Relaxed crystal structures

LiN3 (C2/m), relaxed in HSE06:
{"group": "C2/m", "cell": {"a": 5.608, "b": 3.346, "c": 4.905, "beta": 106.69}, "sites": [["Li", "2a", 0, 0, 0], ["N", "2d", 0, 0.5, 0.5], ["N", "4i", 0.3897, 0, 0.2595]]}

KN3 (I4/mcm), relaxed in HSE06:
{"group": "I4/mcm", "cell": {"a": 6.16, "c": 7.178}, "sites": [["K", "4a", 0, 0, 0.25], ["N", "4d", 0, 0.5, 0], ["N", "8h", 0.1341, 0.6341, 0]]}

NaN5 (Pmn21), relaxed in HSE06:
{"group": "Pmn2_1", "cell": {"a": 7.022, "b": 4.338, "c": 5.765}, "sites": [["Na", "2a", 0, 0.6752, 0.522], ["N", "2a", 0, 0.3932, 0.1383], ["N", "4b", 0.1506, 0.3129, 0.019], ["N", "4b", 0.0932, 0.183, 0.8269]]}

CsN5 (Cm), relaxed in HSE06:
{"group": "Cm", "cell": {"a": 8.238, "b": 6.625, "c": 5.051, "beta": 105.88}, "sites": [["Cs", "2a", 0, 0, 0], ["N", "2a", 0.5958, 0, 0.6658], ["N", "4b", 0.5228, 0.1598, 0.5327], ["N", "4b", 0.4051, 0.0987, 0.3169]]}

KN3 (R-3m), relaxed in HSE06:
{"group": "R-3m", "cell": {"a": 4.229, "c": 16.205}, "sites": [["K", "3a", 0, 0, 0], ["N", "3b", 0, 0, 0.5], ["N", "6c", 0, 0, 0.4279]]}

CsN3 (I4/mcm), relaxed in HSE06:
{"group": "I4/mcm", "cell": {"a": 6.653, "c": 8.166}, "sites": [["Cs", "4a", 0, 0, 0.25], ["N", "4d", 0, 0.5, 0], ["N", "8h", 0.1243, 0.6243, 0]]}

CsLi(N3)2 (P4/m), relaxed in r2SCAN:
{"group": "P4/m", "cell": {"a": 5.916, "c": 4.37}, "sites": [["Cs", "1a", 0, 0, 0], ["Li", "1d", 0.5, 0.5, 0.5], ["N", "2f", 0, 0.5, 0.5], ["N", "4k", 0.1606, 0.3834, 0.5]]}

CsN5 (I4cm), relaxed in HSE06:
{"group": "I4cm", "cell": {"a": 6.382, "c": 11.01}, "sites": [["Cs", "4a", 0, 0, 0.25], ["N", "4b", 0, 0.5, 0.1126], ["N", "8c", 0.1173, 0.6173, 0.0429], ["N", "8c", 0.0727, 0.5727, 0.93]]}

NaN3 (Pnnm), relaxed in HSE06:
{"group": "Pnnm", "cell": {"a": 5.211, "b": 6.064, "c": 3.648}, "sites": [["Na", "2a", 0, 0, 0], ["N", "2c", 0, 0.5, 0], ["N", "4g", 0.1854, 0.3921, 0]]}

KN3 (Pnnm), relaxed in PBE0:
{"group": "Pnnm", "cell": {"a": 5.761, "b": 6.729, "c": 4.179}, "sites": [["K", "2a", 0, 0, 0], ["N", "2c", 0, 0.5, 0], ["N", "4g", 0.1721, 0.4081, 0]]}

KNa(N3)2 (P2/m), relaxed in PBE0:
{"group": "P2/m", "cell": {"a": 5.491, "b": 3.911, "c": 6.388, "beta": 91.81}, "sites": [["Na", "1a", 0, 0, 0], ["K", "1h", 0.5, 0.5, 0.5], ["N", "1c", 0, 0, 0.5], ["N", "1e", 0.5, 0.5, 0], ["N", "2m", 0.1545, 0, 0.3787], ["N", "2n", 0.3062, 0.5, 0.9189]]}

NaN3 (P3121), relaxed in PBE0:
{"group": "P3_121", "cell": {"a": 5.408, "c": 6.581}, "sites": [["Na", "3b", 0.6249, 0, "5/6"], ["N", "3a", 0.7598, 0, "1/3"], ["N", "6c", 0.8735, 0.2263, 0.4072]]}

KN3 (P3121), relaxed in PBE0:
{"group": "P3_121", "cell": {"a": 5.958, "c": 6.858}, "sites": [["K", "3b", 0.639, 0, "5/6"], ["N", "3a", 0.7263, 0, "1/3"], ["N", "6c", 0.8238, 0.1943, 0.4209]]}

KN3 (P3121), relaxed in HSE06:
{"group": "P3_121", "cell": {"a": 5.958, "c": 6.865}, "sites": [["K", "3b", 0.6391, 0, "5/6"], ["N", "3a", 0.7258, 0, "1/3"], ["N", "6c", 0.8233, 0.1941, 0.4211]]}
